Relaxed structures: Pm-3m MgAg(111) on Pnma BaSi2O5(100)

2 cells of MgAg(111) on 1 of BaSi2O5(100), with [10-1] along [001]; the film is strained by −1.4% and −4.9% in the plane and +2.0% along its normal. The learned potential PET-MAD placed the film on the substrate, for up to three pairs of terminations. DFT then relaxed up to 6 Å on each side of the interface, with the rest of the substrate held and the rest of the film rigid, and the same atoms of each slab alone.

The interface (14 Ag, 6 Ba, 14 Mg, 30 O and 12 Si atoms), relaxed in r2SCAN+rVV10:
76
Lattice="4.5807 0 0 0 7.658 0 0 0 46.08" pbc="T T F"
Ba 3.262 1.917 6.598
O 1.184 0.407 6.944
O 1.185 3.424 6.947
O 0.204 5.745 7.919
Si 0.653 4.213 8.201
Si 0.653 7.277 8.2
O 3.881 0.405 8.729
O 3.877 3.428 8.727
O 1.592 7.214 9.549
O 1.588 4.273 9.552
Si 2.921 0.359 10.052
Si 2.919 3.472 10.052
O 2.478 1.915 10.332
O 3.498 4.107 11.372
O 3.498 7.38 11.372
Ba 0.996 5.743 11.943
Ba 3.584 1.914 13.118
O 1.083 0.278 13.688
O 1.083 3.551 13.688
O 2.148 5.743 14.71
Si 1.669 4.201 15.004
Si 1.669 7.286 15.004
O 2.99 0.453 15.5
O 2.99 3.376 15.5
O 0.7 4.282 16.32
O 0.7 7.205 16.32
Si 3.959 0.372 16.816
Si 3.959 3.457 16.816
O 4.438 1.914 17.11
O 3.373 4.107 18.132
O 3.373 7.38 18.132
Ba 1.294 5.743 18.702
Ba 3.287 1.914 19.877
O 1.153 0.277 20.431
O 1.197 3.525 20.484
O 0.119 5.722 21.445
Si 0.56 7.274 21.734
Si 0.631 4.2 21.793
O 3.798 0.416 22.211
O 3.919 3.383 22.36
O 1.625 4.342 23.087
O 1.503 7.213 23.065
Si 2.821 0.403 23.515
Si 2.885 3.436 23.623
O 2.328 1.921 23.755
O 3.4 7.369 24.825
O 3.388 4.075 24.989
Ba 0.99 5.743 25.406
Mg 3.358 0.522 26.622
Mg 3.331 3.515 26.994
Ag 1.043 1.875 27.776
Ag 3.312 6.013 28.355
Mg 1.026 4.525 28.953
Mg 3.318 1.206 29.37
Ag 1.024 7.283 29.715
Ag 3.314 3.774 30.367
Mg 1.024 2.264 31.085
Mg 3.312 6.39 31.211
Ag 1.022 4.974 31.976
Ag 3.313 1.232 32.3
Mg 3.312 3.77 33.13
Mg 1.022 7.599 33.13
Ag 1.022 2.494 34.098
Ag 3.312 6.323 34.098
Mg 3.313 1.252 35.072
Mg 1.023 5.081 35.072
Ag 1.022 -0.001 36
Ag 3.312 3.828 36
Mg 1.024 2.58 36.919
Mg 3.315 6.409 36.919
Ag 3.315 1.339 38.031
Ag 1.024 5.168 38.031
Mg 1.026 0.077 38.896
Mg 3.317 3.906 38.896
Ag 1.027 2.663 39.614
Ag 3.317 6.492 39.614

The strained slab of Pm-3m MgAg(111) alone (14 Ag and 14 Mg atoms), relaxed in r2SCAN+rVV10:
28
Lattice="4.5807 0 0 0 7.658 0 0 0 25.6" pbc="T T F"
Mg 3.303 3.579 6.611
Mg 1.014 7.405 6.611
Ag 1.012 2.314 7.633
Ag 3.304 6.144 7.637
Mg 3.303 1.076 8.484
Mg 1.014 4.902 8.484
Ag 3.305 3.664 9.555
Ag 1.012 7.492 9.552
Mg 1.014 2.411 10.522
Mg 3.303 6.242 10.523
Ag 3.304 1.153 11.468
Ag 1.013 4.981 11.467
Mg 3.304 3.732 12.442
Mg 1.013 7.561 12.442
Ag 1.013 2.456 13.41
Ag 3.304 6.285 13.41
Mg 3.305 1.214 14.384
Mg 1.014 5.043 14.384
Ag 3.304 3.791 15.312
Ag 1.014 7.62 15.312
Mg 1.016 2.542 16.23
Mg 3.306 6.371 16.23
Ag 3.306 1.301 17.343
Ag 1.016 5.13 17.343
Mg 1.018 0.039 18.208
Mg 3.308 3.869 18.208
Ag 1.018 2.625 18.925
Ag 3.309 6.454 18.925

The interface (14 Ag, 6 Ba, 14 Mg, 30 O and 12 Si atoms), relaxed in r2SCAN+rVV10:
76
Lattice="4.5807 0 0 0 7.658 0 0 0 46.08" pbc="T T F"
Ba 3.262 1.917 6.544
O 1.184 0.407 6.889
O 1.185 3.424 6.892
O 0.204 5.745 7.864
Si 0.653 4.213 8.147
Si 0.653 7.277 8.146
O 3.881 0.405 8.674
O 3.877 3.428 8.673
O 1.588 4.273 9.498
O 1.592 7.214 9.494
Si 2.921 0.359 9.997
Si 2.919 3.472 9.997
O 2.478 1.915 10.277
O 3.498 4.107 11.318
O 3.498 7.38 11.318
Ba 0.996 5.743 11.888
Ba 3.584 1.914 13.063
O 1.083 0.278 13.633
O 1.083 3.551 13.633
O 2.148 5.743 14.655
Si 1.669 4.201 14.949
Si 1.669 7.286 14.949
O 2.99 0.453 15.445
O 2.99 3.376 15.445
O 0.7 4.282 16.265
O 0.7 7.205 16.265
Si 3.959 0.372 16.761
Si 3.959 3.457 16.761
O 4.438 1.914 17.055
O 3.373 4.107 18.077
O 3.373 7.38 18.077
Ba 1.294 5.743 18.647
Ba 3.287 1.914 19.822
O 1.118 3.528 20.305
O 1.25 0.266 20.437
O 0.185 5.736 21.441
Si 0.559 4.149 21.644
Si 0.729 7.255 21.768
O 3.786 3.359 22.105
O 4.07 0.437 22.407
O 1.498 4.098 22.962
O 1.783 7.1 23.015
Si 2.881 3.387 23.476
Si 3.003 0.354 23.641
O 2.459 1.862 23.82
O 3.415 4.245 24.682
O 3.459 7.336 25.008
Ba 0.989 5.565 25.116
Mg 3.346 7.51 27.037
Ag 1.054 1.252 27.405
Ag 3.308 4.64 27.433
Mg 1.025 3.665 28.454
Ag 1.044 6.343 28.561
Ag 3.328 2.114 28.894
Mg 3.326 5.067 30.08
Mg 1.032 1.067 30.151
Ag 3.322 7.589 31.133
Ag 1.034 3.732 31.189
Mg 3.323 2.479 31.993
Mg 1.033 6.299 32.012
Ag 1.033 1.216 33.041
Ag 3.323 5.045 33.041
Mg 1.033 3.768 34.009
Mg 3.323 7.597 34.009
Ag 3.322 2.521 34.956
Ag 1.032 6.35 34.956
Mg 1.035 1.271 35.898
Mg 3.325 5.1 35.898
Ag 3.323 0.023 36.876
Ag 1.033 3.852 36.876
Mg 3.323 2.596 37.862
Mg 1.033 6.425 37.862
Ag 1.037 1.348 38.737
Ag 3.327 5.177 38.737
Mg 3.326 0.092 39.774
Mg 1.036 3.921 39.774

The strained slab of Pm-3m MgAg(111) alone (14 Ag and 14 Mg atoms), relaxed in r2SCAN+rVV10:
28
Lattice="4.5807 0 0 0 7.658 0 0 0 25.6" pbc="T T F"
Ag 1.024 0.974 6.608
Ag 3.315 4.801 6.606
Mg 1.025 3.549 7.265
Mg 3.315 7.376 7.263
Ag 3.315 2.27 8.121
Ag 1.024 6.1 8.126
Mg 1.024 1.049 9.318
Mg 3.315 4.876 9.317
Ag 1.024 3.652 10.255
Ag 3.315 7.48 10.252
Mg 3.315 2.381 11.194
Mg 1.024 6.211 11.195
Ag 1.024 1.122 12.193
Ag 3.315 4.951 12.193
Mg 1.024 3.674 13.161
Mg 3.315 7.503 13.161
Ag 3.313 2.427 14.108
Ag 1.023 6.256 14.108
Mg 1.026 1.177 15.05
Mg 3.317 5.006 15.05
Ag 1.024 3.758 16.027
Ag 3.315 7.587 16.027
Mg 3.314 2.502 17.014
Mg 1.024 6.331 17.014
Ag 1.028 1.254 17.889
Ag 3.318 5.083 17.889
Mg 1.027 3.827 18.926
Mg 3.317 7.656 18.926
